Relaxed structures from a DFT study of CH2CCHC adsorbed on Ru(0001)

They can include metastable forms and reference structures, such as a clean host or a free molecule. Learned potentials proposed many of the starting structures, and made any amorphous part.

A slab (C4H3Ru64), relaxed in rev-vdW-DF2 with the first 32 atoms held:
71
Lattice="10.8425 0 0 -5.4212 9.3898 0 0 0 22.5" pbc="T T F"
Ru 0 1.565 6
Ru 2.711 1.565 6
Ru 5.421 1.565 6
Ru 8.132 1.565 6
Ru -1.355 3.912 6
Ru 1.355 3.912 6
Ru 4.066 3.912 6
Ru 6.777 3.912 6
Ru -2.711 6.26 6
Ru 0 6.26 6
Ru 2.711 6.26 6
Ru 5.421 6.26 6
Ru -4.066 8.607 6
Ru -1.355 8.607 6
Ru 1.355 8.607 6
Ru 4.066 8.607 6
Ru 1.355 0.783 8.138
Ru 4.066 0.783 8.138
Ru 6.777 0.783 8.138
Ru 9.487 0.783 8.138
Ru 0 3.13 8.138
Ru 2.711 3.13 8.138
Ru 5.421 3.13 8.138
Ru 8.132 3.13 8.138
Ru -1.355 5.477 8.138
Ru 1.355 5.477 8.138
Ru 4.066 5.477 8.138
Ru 6.777 5.477 8.138
Ru -2.711 7.825 8.138
Ru 0 7.825 8.138
Ru 2.711 7.825 8.138
Ru 5.421 7.825 8.138
Ru -2.706 6.245 10.243
Ru 0.006 1.559 10.267
Ru 2.717 1.565 10.254
Ru 5.42 1.558 10.278
Ru 8.144 1.552 10.275
Ru -1.366 3.902 10.268
Ru 1.361 3.908 10.274
Ru 4.072 3.907 10.266
Ru 6.782 3.919 10.286
Ru 5.44 6.248 10.278
Ru 0.01 6.254 10.28
Ru 2.719 6.257 10.271
Ru -4.08 8.61 10.252
Ru -1.337 8.611 10.265
Ru 1.368 8.603 10.252
Ru 4.061 8.602 10.274
Ru 1.338 0.79 12.318
Ru 6.803 0.79 12.322
Ru 9.505 0.774 12.334
Ru -0.007 3.125 12.332
Ru 2.715 3.134 12.327
Ru 8.127 3.07 12.332
Ru 5.431 3.154 12.34
Ru 1.357 5.469 12.338
Ru 4.098 5.473 12.34
Ru 2.692 7.81 12.333
Ru 5.383 7.844 12.327
Ru -2.738 7.88 12.325
Ru 4.084 0.794 12.397
Ru -1.259 5.408 12.386
Ru 6.735 5.449 12.444
Ru 0.011 7.794 12.407
C -2.625 6.228 13.585
C -1.229 8.225 14.02
C -2.337 7.377 14.411
C 4.322 0.208 14.487
H 5.316 0.517 14.831
H 3.516 0.597 15.13
H -2.994 7.671 15.239

A slab (C4H3Ru64), relaxed in rev-vdW-DF2 with the first 32 atoms held:
71
Lattice="10.8425 0 0 -5.4212 9.3898 0 0 0 22.5" pbc="T T F"
Ru 0 1.565 6
Ru 2.711 1.565 6
Ru 5.421 1.565 6
Ru 8.132 1.565 6
Ru -1.355 3.912 6
Ru 1.355 3.912 6
Ru 4.066 3.912 6
Ru 6.777 3.912 6
Ru -2.711 6.26 6
Ru 0 6.26 6
Ru 2.711 6.26 6
Ru 5.421 6.26 6
Ru -4.066 8.607 6
Ru -1.355 8.607 6
Ru 1.355 8.607 6
Ru 4.066 8.607 6
Ru 1.355 0.783 8.138
Ru 4.066 0.783 8.138
Ru 6.777 0.783 8.138
Ru 9.487 0.783 8.138
Ru 0 3.13 8.138
Ru 2.711 3.13 8.138
Ru 5.421 3.13 8.138
Ru 8.132 3.13 8.138
Ru -1.355 5.477 8.138
Ru 1.355 5.477 8.138
Ru 4.066 5.477 8.138
Ru 6.777 5.477 8.138
Ru -2.711 7.825 8.138
Ru 0 7.825 8.138
Ru 2.711 7.825 8.138
Ru 5.421 7.825 8.138
Ru 8.161 1.575 10.244
Ru 0.021 6.242 10.233
Ru 2.709 6.245 10.24
Ru 0.009 1.564 10.274
Ru 2.722 1.565 10.253
Ru 5.407 1.576 10.267
Ru -1.351 3.915 10.268
Ru 1.363 3.904 10.278
Ru 4.074 3.909 10.276
Ru 6.783 3.91 10.269
Ru -2.697 6.259 10.267
Ru 5.426 6.263 10.274
Ru -4.061 8.619 10.268
Ru -1.342 8.605 10.287
Ru 1.363 8.592 10.252
Ru 4.057 8.606 10.276
Ru 1.401 0.792 12.33
Ru 6.796 0.864 12.331
Ru 2.728 3.128 12.331
Ru 0.006 3.155 12.332
Ru 5.416 3.19 12.34
Ru 8.142 3.166 12.32
Ru -1.342 5.5 12.33
Ru 1.363 5.488 12.324
Ru 4.059 5.51 12.325
Ru 6.785 5.478 12.329
Ru -2.747 7.813 12.334
Ru 5.44 7.805 12.329
Ru 9.51 0.786 12.388
Ru -0.055 7.794 12.405
Ru 2.718 7.843 12.412
Ru 4.084 0.752 12.461
C 0.094 9.29 13.694
C 2.542 9.113 14.045
C 6.679 0.276 14.441
C 9.214 0.294 14.505
H 4.58 8.979 14.799
H 9.165 1.175 15.164
H 6.627 1.013 15.256
